Relaxed structures from a DFT study of these cases:
- a Si dangling bond (backed by three Si) with added H near the interface of HfO2/SiO2 on Si(001) (model 2)
- a Si dangling bond (backed by three Si) near the interface of HfO2/SiO2 on Si(001) (model 2)

They can include metastable forms and reference structures, such as a clean host or a free molecule. Learned potentials proposed many of the starting structures, and made any amorphous part.

A periodic cell (H5Hf33O130Si122, charge +1), relaxed in r2SCAN:
290
Lattice="10.8885 0 0 0 10.8885 0 -0.2638 -0.329 39.0348" pbc="T T T"
O 7.955 8.011 0.177
O 2.748 8.082 0.238
O 2.672 2.592 0.33
Si 9.032 9.197 0.522
Si 7.362 1.646 0.599
Si 1.661 6.9 0.553
Si 6.843 6.899 0.634
Si 1.581 1.439 0.699
Si 8.982 3.457 0.677
Si 3.86 9.2 0.695
Si 3.751 3.73 0.769
Si 10.785 8.037 1.694
Si 5.471 2.538 1.82
Si 10.779 2.553 1.921
Si 8.036 5.26 1.861
Si 2.622 5.327 2.043
Si 5.372 8.041 2.049
Si 2.692 10.744 1.995
Si 8.101 10.779 2.009
Si 9.468 6.655 3.163
Si 1.24 9.351 3.21
Si 4.1 1.221 3.281
Si 1.209 3.958 3.316
Si 6.697 3.951 3.273
Si 9.525 1.171 3.35
Si 4.023 6.645 3.378
Si 6.703 9.451 3.358
Si 2.671 2.592 4.605
Si 8.113 2.603 4.603
Si 2.602 8.024 4.635
Si 8.107 8.016 4.588
Si 5.366 5.264 4.702
Si 10.765 5.335 4.65
Si -0.012 10.705 4.669
Si 5.35 10.758 4.73
Si 1.341 1.211 5.995
Si 6.719 1.295 5.987
Si 3.99 3.924 6.05
Si 9.433 3.954 6.015
Si 6.759 6.648 5.994
Si 1.262 6.664 6.018
Si 9.502 9.328 5.982
Si 3.949 9.384 6.029
Si 8.318 0.079 7.163
Si -0.026 2.602 7.33
Si 5.301 7.949 7.326
Si 5.376 2.587 7.421
Si 2.619 5.301 7.384
Si 8.075 5.293 7.391
Si 10.811 7.999 7.416
Si 2.627 10.739 7.412
H 7.443 10.109 8.178
Si 4.01 1.198 8.742
Si 9.523 1.284 8.757
Si 1.283 3.942 8.753
Si 6.726 3.96 8.785
Si 3.968 6.637 8.783
Si 9.433 6.635 8.755
Si 1.268 9.369 8.774
Si 6.475 9.116 8.963
Si 2.656 2.571 10.086
Si 8.124 2.61 10.126
Si 10.774 5.269 10.118
Si 10.756 10.695 10.111
Si 5.342 5.291 10.151
Si 8.083 7.931 10.185
Si 2.621 8.019 10.161
Si 5.294 10.726 10.165
Si 1.256 1.196 11.376
Si 6.766 1.182 11.406
Si 4.001 3.904 11.498
Si 1.215 6.633 11.476
Si 9.385 9.358 11.531
Si 9.462 3.956 11.576
Si 6.703 6.614 11.557
Si 3.973 9.374 11.563
Si 2.554 -0.1 12.804
Si 0.01 2.529 12.819
Si 5.431 2.505 12.778
Si 2.591 5.279 12.807
Si 5.402 8.043 12.909
Si 10.727 7.955 12.882
Si 8.024 10.753 12.869
Si 8.04 5.286 12.973
Si 9.485 1.199 14.137
Si 3.957 1.264 14.114
Si 3.983 6.63 14.128
Si 1.238 9.37 14.131
Si 1.358 3.856 14.247
Si 6.708 3.809 14.276
Si 9.334 6.703 14.393
Si 6.652 9.494 14.351
Si 4.944 4.906 15.351
Si 10.532 4.935 15.408
Si 2.785 8.177 15.405
Si 3.375 3.127 15.457
Si 10.634 10.554 15.474
Si 8.364 2.663 15.575
Si 4.86 10.555 15.573
Si 8.264 8.475 15.732
O 9.406 3.871 15.923
O 3.858 9.304 15.918
O 9.509 9.489 16.038
H 0.399 0.309 16.645
O 0.469 5.327 16.728
O 2.055 7.486 16.673
H 5.252 5.257 16.766
O 5.033 0.419 17.009
O 8.04 1.88 16.959
O 3.776 2.721 17.018
O 7.536 8.326 17.199
Si 1.177 6.474 17.568
Si 4.632 1.698 17.947
O -0.016 7.322 18.235
Si 7.593 1.46 18.472
O 7.529 10.712 18.518
O 6.074 2.086 18.614
O 2.145 5.639 18.562
Si 7.565 9.101 18.643
O 3.867 7.472 19.107
O 3.575 1.504 19.18
O 8.905 8.64 19.42
O 4.202 9.994 19.437
O 6.325 8.513 19.532
O 8.642 2.029 19.563
Si 10.33 7.896 19.64
Si 3.074 6.206 19.747
Si 4.752 8.559 19.916
Si 3.629 0.342 20.28
O 4.199 5.196 20.268
O 0.581 8.767 20.308
O 10.453 3.821 20.579
O 9.935 6.6 20.598
Si 9.643 2.412 20.828
O 6.802 5.794 20.81
O 2.017 6.57 20.946
O 2.215 -0.12 20.967
O 10.728 1.165 21.012
Si 5.425 5.126 21.322
O 4.564 0.709 21.53
O 4.252 8.386 21.465
O 5.559 3.572 21.701
O 6.969 10.471 21.72
Hf 8.263 6.695 21.775
Hf 1.942 8.518 21.766
Si 1.006 0.553 21.943
Hf 0.254 5.245 21.855
O 8.763 2.462 22.197
O 9.111 8.643 22.231
Si 5.694 0.232 22.54
O 6.831 7.975 22.678
Si 7.718 9.375 22.67
O 0.658 10.025 22.709
O 5.083 5.78 22.825
O 1.671 1.582 22.947
O 9.224 5.437 22.876
O 0.566 7.374 23.002
O 0.016 3.693 23.062
O 2.043 5.035 23.151
O 6.109 1.501 23.472
Hf 5.416 3.514 23.642
O 2.92 8.212 23.566
Hf 4.925 7.728 23.659
O 5.407 10 23.712
Hf 9.134 3.338 23.943
O 8.182 10.096 24.044
Hf 1.638 3.199 24.141
Hf 10.359 8.887 24.07
O 3.691 2.774 24.323
O 7.21 3.994 24.287
Hf 1.954 6.575 24.501
O 8.94 7.743 25.004
Hf 6.711 0.373 25.237
O -0.109 2.422 25.225
O 3.818 6.537 25.195
O 8.28 1.863 25.279
O 6.15 7.498 25.313
O 0.637 5.231 25.358
O 0.098 10.272 25.439
O 0.652 7.841 25.647
O 5.22 4.334 25.87
O 9.102 4.482 25.939
Hf 9.962 6.344 26.137
O 5.844 1.922 26.157
O 2.068 3.365 26.157
Hf 9.819 0.838 26.296
Hf 3.921 2.674 26.435
Hf 7.18 3.582 26.407
Hf 7.477 8.542 26.501
O 5.735 10.006 26.458
O 8.234 10.463 26.539
Hf 5.165 6.247 26.767
Hf 0.239 3.717 27.037
O 3.312 0.878 27.196
Hf 1.23 9.454 27.178
O 3.104 8.711 27.292
O 6.852 5.218 27.539
O 8.946 7.529 27.512
O 9.733 2.334 27.69
O 0.057 0.054 27.9
O -0.149 5.565 27.877
O 6.224 7.743 27.879
Hf 4.522 10.056 28.147
O 3.816 6.094 28.248
O 7.248 2.779 28.312
O 3.863 3.37 28.341
O 1.123 2.691 28.525
O 0.754 8.056 28.514
O 6.468 10.055 29.105
Hf 2.835 1.711 29.152
Hf 2.729 7.603 29.246
O 2.36 10.213 29.182
Hf 9.928 7.116 29.309
O 4.641 0.815 29.376
Hf 10.482 1.375 29.449
Hf 7.17 4.473 29.531
O 8.608 0.711 29.616
Hf 6.612 1.248 29.564
O 8.883 5.421 29.747
O 4.417 8.559 29.677
Hf 6.367 8.064 29.934
Hf 4.106 4.652 30.003
O 5.902 5.974 30.003
O 8.511 8.366 30.109
O 5.669 3.15 30.272
O 1.425 1.23 30.516
O 2.693 5.946 30.513
O 2.904 3.159 30.821
O 10.489 10.405 30.79
O 10.464 2.842 31.038
O -0.164 6.435 31.016
O 1.863 8.197 31.053
Hf 1.622 10.167 31.174
Hf 8.512 10.266 31.224
O 7.847 3.8 31.386
O 7.025 1.084 31.501
Hf 9.695 4.71 31.576
O 6.745 9.194 31.685
Hf 1.361 2.697 32.02
O 3.37 10.403 32.048
O 4.929 4.681 32.151
Hf 1.56 6.513 32.241
Hf 6.156 2.834 32.323
O 0.805 4.569 32.489
O 5.412 7.37 32.557
O 1.104 0.708 32.911
O 4.731 1.573 32.935
Si 4.749 5.972 33.142
Si 6.172 8.701 33.127
O 8.857 10.318 33.202
Si 4.186 0.109 33.296
O 9.009 5.393 33.288
O 3.191 6.245 33.36
O 0.587 7.609 33.577
O 5.259 9.867 33.773
O 6.611 3.319 34.18
O 7.398 8.408 34.158
Si 1.656 0.898 34.417
O 1.589 2.598 34.376
O 5.618 5.754 34.481
O 3.136 0.314 34.563
Si 8.548 9.518 34.569
Si 9.254 5.153 34.85
O 10.195 3.813 35.004
Si 0.044 7.649 35.078
Si 6.424 4.542 35.188
O 9.908 8.899 35.222
Si 0.811 3.564 35.508
O 10.064 6.36 35.529
O 0.732 0.391 35.634
O 1.653 4.898 35.736
O 7.891 4.997 35.699
O 7.903 10.4 35.796
O 1.345 7.556 36.091
O 5.511 4.251 36.498
Si 1.945 6.175 36.704
O 0.746 2.67 36.86
O 3.563 6.195 36.902
Si 0.225 1.138 36.983
O 9.512 1.108 37.099
Si 8.347 -0.009 37.261
Si 4.699 5.2 37.509
O 7.113 0.679 38.095
O 1.173 5.882 38.127
O 8.997 9.665 38.152
O 0.848 0.458 38.312
H 9.098 3.525 38.332
O 5.764 6.088 38.354
O 3.946 4.15 38.463
H 4.233 9.455 38.523

A periodic cell (H5Hf33O130Si122, charge +1), relaxed in r2SCAN:
290
Lattice="10.8885 0 0 0 10.8885 0 -0.2638 -0.329 39.0348" pbc="T T T"
O 7.921 8.02 0.186
O 2.712 8.093 0.238
O 2.643 2.598 0.34
Si 9.002 9.203 0.527
Si 7.339 1.654 0.595
Si 1.633 6.906 0.552
Si 6.814 6.904 0.645
Si 1.555 1.441 0.707
Si 8.959 3.471 0.679
Si 3.827 9.209 0.694
Si 3.726 3.734 0.77
Si 10.751 8.038 1.709
Si 5.447 2.534 1.827
Si 10.747 2.559 1.932
Si 8.012 5.267 1.88
Si 2.599 5.337 2.048
Si 2.664 10.746 2.009
Si 8.075 10.792 2.018
Si 5.339 8.053 2.055
Si 9.44 6.661 3.181
Si 1.204 9.355 3.213
Si 4.078 1.22 3.288
Si 6.679 3.937 3.276
Si 1.188 3.963 3.314
Si 9.502 1.175 3.366
Si 4 6.65 3.381
Si 6.68 9.455 3.362
Si 2.644 2.594 4.616
Si 8.082 2.597 4.635
Si 2.563 8.026 4.636
Si 8.085 8.034 4.621
Si 5.355 5.261 4.697
Si 10.74 5.336 4.664
Si 10.836 10.69 4.691
Si 5.335 10.771 4.749
Si 1.294 1.222 5.994
Si 6.711 1.286 6.028
Si 3.959 3.946 6.04
Si 9.398 3.971 6.028
Si 1.221 6.679 6.025
Si 6.699 6.672 5.995
Si 3.903 9.394 6.015
Si 9.425 9.391 6.026
Si 10.804 2.585 7.349
Si 5.25 7.989 7.33
Si 8.091 -0.059 7.35
Si 5.351 2.611 7.407
Si 2.596 5.317 7.389
Si 8.053 5.34 7.412
Si 10.756 8.017 7.426
Si 2.6 10.758 7.406
H 7.874 8.21 7.729
Si 6.903 9.164 8.532
Si 4.053 1.162 8.718
Si 9.457 1.238 8.744
Si 1.294 3.901 8.731
Si 6.727 3.959 8.777
Si 3.965 6.649 8.772
Si 9.449 6.624 8.8
Si 1.259 9.366 8.764
Si 2.691 2.543 10.081
Si 8.134 2.61 10.129
Si 10.813 5.235 10.121
Si 5.355 5.306 10.14
Si 5.414 10.664 10.059
Si 10.753 10.701 10.107
Si 8.115 7.949 10.225
Si 2.625 8.018 10.151
Si 1.275 1.188 11.357
Si 6.772 1.158 11.369
Si 4.025 3.903 11.477
Si 1.234 6.627 11.468
Si 6.715 6.634 11.548
Si 4.049 9.37 11.482
Si 9.414 9.363 11.549
Si 9.48 3.945 11.568
Si 2.604 -0.109 12.756
Si 0.028 2.515 12.822
Si 5.441 2.489 12.768
Si 2.613 5.28 12.802
Si 10.755 7.942 12.89
Si 5.409 8.042 12.91
Si 8.042 10.764 12.871
Si 8.064 5.291 12.957
Si 3.977 1.244 14.099
Si 9.512 1.187 14.143
Si 4.004 6.619 14.133
Si 1.29 9.363 14.098
Si 1.387 3.843 14.227
Si 6.745 3.799 14.251
Si 6.678 9.49 14.339
Si 9.356 6.692 14.383
Si 4.983 4.891 15.34
Si 3.404 3.116 15.447
Si 10.561 4.925 15.4
Si 2.809 8.171 15.412
Si 10.678 10.538 15.459
Si 8.395 2.659 15.577
Si 4.887 10.545 15.574
Si 8.294 8.469 15.729
O 9.442 3.862 15.928
O 3.889 9.293 15.919
O 9.559 9.463 16.021
H 0.446 0.281 16.635
O 0.511 5.333 16.706
O 2.059 7.516 16.689
H 5.292 5.23 16.758
O 5.051 0.417 17.007
O 8.051 1.888 16.961
O 3.794 2.713 17.008
O 7.563 8.334 17.195
Si 1.191 6.481 17.567
Si 4.646 1.694 17.945
O -0.019 7.302 18.236
Si 7.606 1.462 18.474
O 7.546 10.715 18.515
O 6.085 2.084 18.616
O 2.16 5.644 18.558
Si 7.58 9.104 18.642
O 3.883 7.47 19.107
O 3.584 1.502 19.175
O 8.918 8.643 19.422
O 4.21 9.994 19.436
O 6.337 8.517 19.525
O 8.652 2.033 19.565
Si 10.338 7.891 19.64
Si 3.086 6.206 19.747
Si 4.764 8.561 19.915
Si 3.637 0.342 20.278
O 4.209 5.194 20.267
O 0.595 8.762 20.3
O 10.462 3.823 20.581
O 9.942 6.6 20.603
Si 9.652 2.414 20.831
O 6.81 5.797 20.813
O 2.029 6.569 20.946
O 2.222 -0.118 20.965
O 10.735 1.167 21.014
Si 5.433 5.126 21.324
O 4.571 0.71 21.527
O 4.263 8.388 21.464
O 5.568 3.572 21.703
O 6.974 10.472 21.72
Hf 8.27 6.696 21.78
Hf 1.95 8.518 21.765
Si 1.014 0.553 21.944
Hf 0.261 5.245 21.859
O 8.77 2.464 22.198
O 9.118 8.646 22.232
Si 5.699 0.233 22.54
O 6.838 7.977 22.68
Si 7.725 9.377 22.672
O 0.666 10.024 22.706
O 5.089 5.78 22.826
O 1.678 1.581 22.95
O 9.23 5.437 22.881
O 0.573 7.374 23.001
O 0.021 3.692 23.064
O 2.048 5.035 23.154
O 6.112 1.502 23.473
Hf 5.42 3.515 23.645
O 2.927 8.211 23.564
Hf 4.931 7.729 23.659
O 5.412 10.001 23.711
Hf 9.138 3.34 23.945
O 8.187 10.1 24.045
Hf 1.642 3.198 24.144
Hf 10.366 8.888 24.071
O 3.695 2.776 24.326
O 7.214 3.996 24.289
Hf 1.959 6.576 24.503
O 8.946 7.746 25.004
Hf 6.713 0.374 25.238
O -0.107 2.423 25.227
O 3.822 6.539 25.197
O 8.282 1.864 25.281
O 6.155 7.498 25.314
O 0.642 5.233 25.359
O 0.102 10.274 25.44
O 0.656 7.842 25.647
O 5.223 4.336 25.874
O 9.105 4.484 25.94
Hf 9.966 6.346 26.138
O 5.847 1.923 26.157
O 2.07 3.364 26.16
Hf 9.821 0.84 26.297
Hf 3.924 2.676 26.438
Hf 7.184 3.584 26.41
Hf 7.48 8.543 26.502
O 5.736 10.007 26.459
O 8.236 10.464 26.54
Hf 5.167 6.249 26.77
Hf 0.24 3.718 27.039
O 3.314 0.879 27.199
Hf 1.232 9.456 27.182
O 3.105 8.713 27.293
O 6.855 5.22 27.541
O 8.947 7.529 27.512
O 9.732 2.336 27.691
O 0.055 0.056 27.903
O -0.148 5.566 27.879
O 6.225 7.746 27.88
Hf 4.522 10.058 28.148
O 3.816 6.096 28.25
O 7.246 2.781 28.315
O 3.862 3.372 28.345
O 1.121 2.692 28.527
O 0.753 8.057 28.515
O 6.468 10.058 29.107
Hf 2.834 1.713 29.155
Hf 2.729 7.606 29.248
O 2.356 10.213 29.182
Hf 9.927 7.117 29.311
O 4.639 0.816 29.38
Hf 10.48 1.377 29.451
Hf 7.168 4.475 29.534
O 8.605 0.715 29.62
Hf 6.609 1.251 29.567
O 8.883 5.42 29.749
O 4.416 8.562 29.678
Hf 6.366 8.066 29.935
Hf 4.104 4.654 30.007
O 5.901 5.977 30.004
O 8.51 8.367 30.109
O 5.666 3.152 30.275
O 1.424 1.232 30.518
O 2.691 5.949 30.515
O 2.902 3.161 30.823
O 10.486 10.408 30.791
O 10.462 2.843 31.041
O -0.167 6.437 31.019
O 1.861 8.199 31.056
Hf 1.618 10.168 31.177
Hf 8.509 10.268 31.226
O 7.845 3.801 31.388
O 7.021 1.086 31.505
Hf 9.692 4.711 31.58
O 6.743 9.194 31.686
Hf 1.358 2.699 32.023
O 3.366 10.407 32.049
O 4.926 4.685 32.152
Hf 1.556 6.515 32.244
Hf 6.152 2.837 32.326
O 0.801 4.571 32.491
O 5.404 7.374 32.559
O 1.1 0.709 32.913
O 4.725 1.578 32.937
Si 4.744 5.975 33.145
Si 6.167 8.704 33.128
O 8.853 10.32 33.203
Si 4.181 0.113 33.298
O 9.002 5.395 33.289
O 3.185 6.246 33.363
O 0.579 7.611 33.578
O 5.256 9.872 33.773
O 6.604 3.322 34.184
O 7.393 8.409 34.159
Si 1.649 0.899 34.421
O 1.581 2.599 34.379
O 5.613 5.757 34.484
O 3.131 0.317 34.565
Si 8.541 9.52 34.571
Si 9.245 5.155 34.852
O 10.186 3.815 35.005
Si 0.035 7.651 35.079
Si 6.416 4.545 35.193
O 9.901 8.902 35.225
Si 0.802 3.565 35.51
O 10.055 6.362 35.529
O 0.727 0.392 35.638
O 1.642 4.9 35.738
O 7.883 4.999 35.702
O 7.892 10.403 35.794
O 1.336 7.559 36.092
O 5.5 4.254 36.5
Si 1.932 6.176 36.707
O 0.735 2.671 36.862
O 3.548 6.196 36.909
Si 0.214 1.139 36.986
O 9.501 1.109 37.098
Si 8.333 -0.006 37.261
Si 4.683 5.197 37.513
O 7.099 0.684 38.092
O 1.152 5.884 38.126
O 8.975 9.666 38.155
O 0.83 0.461 38.317
H 9.079 3.54 38.335
O 5.745 6.08 38.364
O 3.924 4.14 38.457
H 4.197 9.461 38.519

A periodic cell (H5Hf33O130Si122, charge +1), relaxed in r2SCAN:
290
Lattice="10.8885 0 0 0 10.8885 0 -0.2638 -0.329 39.0348" pbc="T T T"
O 7.966 7.988 0.184
O 2.772 8.079 0.227
O 2.664 2.589 0.341
Si 1.679 6.903 0.543
Si 9.034 9.184 0.523
Si 7.361 1.627 0.593
Si 6.845 6.885 0.64
Si 1.575 1.432 0.706
Si 8.979 3.44 0.675
Si 3.862 9.209 0.704
Si 3.752 3.724 0.765
Si 10.806 8.037 1.679
Si 5.465 2.512 1.805
Si 10.772 2.542 1.929
Si 8.036 5.24 1.865
Si 2.626 5.326 2.04
Si 5.379 8.044 2.047
Si 2.677 10.737 2.011
Si 8.102 10.767 2.012
Si 9.507 6.634 3.129
Si 1.226 9.346 3.234
Si 4.099 1.21 3.286
Si 6.709 3.895 3.263
Si 1.216 3.951 3.312
Si 9.523 1.156 3.362
Si 4.027 6.654 3.371
Si 6.7 9.443 3.368
Si 8.19 8.038 4.539
Si 2.666 2.585 4.61
Si 8.101 2.557 4.638
Si 5.339 5.204 4.65
Si 2.598 8.013 4.646
Si 10.772 5.321 4.651
Si 10.848 10.689 4.702
Si 5.361 10.769 4.747
Si 6.974 6.437 5.766
Si 1.309 1.225 6.002
Si 9.443 3.926 6.013
Si 1.255 6.663 6.021
Si 3.894 9.442 6.023
Si 9.457 9.356 6.048
Si 6.739 1.245 6.051
Si 3.981 3.917 6.063
H 6.036 7.431 6.578
Si 5.373 2.584 7.417
Si 10.823 2.572 7.358
Si 2.607 5.307 7.385
Si 8.118 5.263 7.423
Si 10.811 8.009 7.41
Si 8.083 10.75 7.384
Si 2.594 10.785 7.433
Si 5.12 8.235 7.607
Si 9.448 1.231 8.741
Si 4.005 1.226 8.76
Si 1.26 3.942 8.752
Si 6.71 3.962 8.79
Si 3.926 6.637 8.828
Si 9.439 6.67 8.768
Si 1.251 9.388 8.783
Si 6.737 9.423 8.801
Si 2.649 2.599 10.094
Si 8.128 2.621 10.129
Si 10.771 5.288 10.122
Si 8.068 8.006 10.138
Si 10.743 10.723 10.12
Si 5.342 10.76 10.136
Si 5.353 5.317 10.162
Si 2.601 8.053 10.189
Si 1.256 1.217 11.378
Si 6.757 1.226 11.421
Si 3.999 3.932 11.502
Si 1.202 6.653 11.49
Si 6.719 6.673 11.53
Si 4.009 9.411 11.537
Si 9.388 9.373 11.531
Si 9.461 3.975 11.575
Si 2.573 -0.077 12.787
Si 0.01 2.55 12.822
Si 5.428 2.541 12.792
Si 2.59 5.306 12.811
Si 10.723 7.98 12.892
Si 5.409 8.071 12.901
Si 8.023 10.777 12.862
Si 8.04 5.325 12.954
Si 9.481 1.221 14.136
Si 3.956 1.291 14.118
Si 3.987 6.661 14.122
Si 1.249 9.399 14.12
Si 1.358 3.88 14.248
Si 6.711 3.852 14.274
Si 6.655 9.52 14.348
Si 9.332 6.723 14.393
Si 4.942 4.937 15.353
Si 10.531 4.957 15.407
Si 2.79 8.205 15.4
Si 3.375 3.153 15.463
Si 10.639 10.578 15.467
Si 8.362 2.689 15.571
Si 4.864 10.58 15.572
Si 8.268 8.498 15.727
O 9.409 3.891 15.925
O 3.861 9.33 15.919
O 9.52 9.505 16.029
H 0.403 0.33 16.64
O 0.468 5.353 16.726
O 2.061 7.507 16.667
H 5.245 5.296 16.767
O 5.038 0.444 17.009
O 8.031 1.907 16.954
O 3.782 2.748 17.023
O 7.543 8.349 17.197
Si 1.182 6.498 17.561
Si 4.635 1.72 17.948
O -0.008 7.349 18.231
O 7.535 -0.156 18.515
Si 7.594 1.48 18.468
O 6.076 2.104 18.621
O 2.147 5.659 18.555
Si 7.57 9.121 18.641
O 3.878 7.481 19.104
O 3.577 1.519 19.18
O 8.908 8.656 19.421
O 4.2 10.005 19.431
O 6.33 8.533 19.53
O 8.648 2.047 19.557
Si 10.334 7.913 19.637
Si 3.078 6.218 19.742
Si 4.757 8.573 19.912
Si 3.633 0.354 20.277
O 4.198 5.202 20.263
O 0.585 8.782 20.31
O 10.461 3.831 20.578
O 9.942 6.612 20.59
Si 9.649 2.423 20.824
O 6.802 5.805 20.802
O 2.023 6.584 20.943
O 2.219 -0.108 20.966
O 10.731 1.174 21.007
Si 5.426 5.134 21.316
O 4.571 0.717 21.525
O 4.257 8.4 21.461
O 5.562 3.58 21.696
O 6.976 10.482 21.719
Hf 8.265 6.706 21.762
Hf 1.949 8.53 21.764
Si 1.009 0.563 21.94
Hf 0.257 5.257 21.852
O 8.768 2.471 22.193
O 9.117 8.652 22.228
Si 5.7 0.241 22.537
O 6.836 7.984 22.672
Si 7.724 9.383 22.667
O 0.663 10.036 22.708
O 5.086 5.788 22.819
O 1.671 1.595 22.943
O 9.223 5.449 22.866
O 0.571 7.383 23
O 0.017 3.709 23.064
O 2.047 5.045 23.146
O 6.112 1.51 23.47
Hf 5.419 3.523 23.637
O 2.926 8.22 23.564
Hf 4.931 7.735 23.654
O 5.413 10.009 23.709
Hf 9.136 3.346 23.939
O 8.187 10.102 24.043
Hf 1.64 3.209 24.139
Hf 10.364 8.893 24.066
O 3.695 2.783 24.32
O 7.213 4.001 24.285
Hf 1.96 6.583 24.497
O 8.947 7.75 25.003
Hf 6.714 0.378 25.234
O -0.107 2.428 25.222
O 3.824 6.543 25.191
O 8.283 1.868 25.277
O 6.156 7.503 25.308
O 0.645 5.237 25.357
O 0.103 10.278 25.436
O 0.657 7.847 25.645
O 5.223 4.338 25.869
O 9.106 4.488 25.935
Hf 9.968 6.349 26.134
O 5.848 1.924 26.158
O 2.071 3.366 26.156
Hf 9.823 0.843 26.292
Hf 3.925 2.677 26.431
Hf 7.184 3.586 26.405
Hf 7.483 8.546 26.497
O 5.739 10.009 26.454
O 8.237 10.468 26.537
Hf 5.169 6.251 26.762
Hf 0.243 3.72 27.035
O 3.314 0.88 27.193
Hf 1.235 9.457 27.174
O 3.109 8.713 27.289
O 6.856 5.22 27.538
O 8.95 7.532 27.509
O 9.738 2.337 27.688
O 0.06 0.057 27.897
O -0.145 5.569 27.875
O 6.229 7.746 27.874
Hf 4.526 10.058 28.143
O 3.821 6.096 28.244
O 7.253 2.782 28.309
O 3.866 3.371 28.339
O 1.126 2.694 28.524
O 0.758 8.06 28.511
Hf 2.837 1.711 29.148
O 6.473 10.057 29.103
Hf 2.734 7.605 29.241
O 2.365 10.216 29.179
Hf 9.934 7.117 29.305
O 4.646 0.818 29.371
Hf 10.486 1.377 29.446
Hf 7.174 4.475 29.528
O 8.612 0.712 29.614
Hf 6.616 1.25 29.56
O 8.888 5.421 29.745
O 4.421 8.561 29.673
Hf 6.372 8.065 29.927
Hf 4.111 4.652 30
O 5.905 5.976 30.001
O 8.516 8.367 30.105
O 5.673 3.151 30.269
O 1.429 1.231 30.513
O 2.698 5.947 30.509
O 2.908 3.159 30.819
O 10.493 10.404 30.786
O 10.468 2.842 31.037
O -0.159 6.435 31.013
O 1.868 8.197 31.05
Hf 1.626 10.167 31.171
Hf 8.516 10.265 31.218
O 7.851 3.801 31.383
O 7.028 1.084 31.498
Hf 9.699 4.709 31.573
O 6.749 9.19 31.682
Hf 1.365 2.696 32.018
O 3.375 10.406 32.044
O 4.934 4.68 32.149
Hf 1.565 6.511 32.236
Hf 6.161 2.834 32.32
O 0.81 4.568 32.486
O 5.412 7.369 32.561
O 1.107 0.705 32.909
O 4.736 1.574 32.936
Si 4.751 5.969 33.143
Si 6.176 8.699 33.124
O 8.862 10.313 33.197
Si 4.191 0.109 33.293
O 9.015 5.392 33.285
O 3.192 6.24 33.36
O 0.592 7.608 33.572
O 5.266 9.867 33.769
O 6.621 3.317 34.177
O 7.403 8.403 34.154
Si 1.659 0.893 34.415
O 1.591 2.593 34.375
O 5.619 5.748 34.483
O 3.141 0.311 34.561
Si 8.554 9.512 34.563
Si 9.26 5.151 34.848
O 10.198 3.81 35.004
Si 0.051 7.645 35.072
Si 6.431 4.539 35.186
O 9.914 8.895 35.219
Si 0.814 3.558 35.506
O 10.073 6.356 35.526
O 0.739 0.386 35.635
O 1.658 4.891 35.733
O 7.897 4.999 35.697
O 7.909 10.393 35.791
O 1.354 7.552 36.083
O 5.522 4.243 36.499
Si 1.955 6.17 36.695
O 0.747 2.665 36.859
O 3.572 6.186 36.894
Si 0.23 1.131 36.983
O 9.518 1.095 37.102
Si 8.352 -0.022 37.257
Si 4.702 5.188 37.507
O 7.115 0.662 38.09
O 1.186 5.881 38.121
O 8.995 9.65 38.151
O 0.853 0.453 38.313
H 9.099 3.511 38.332
O 5.761 6.072 38.364
O 3.941 4.135 38.452
H 4.238 9.485 38.544
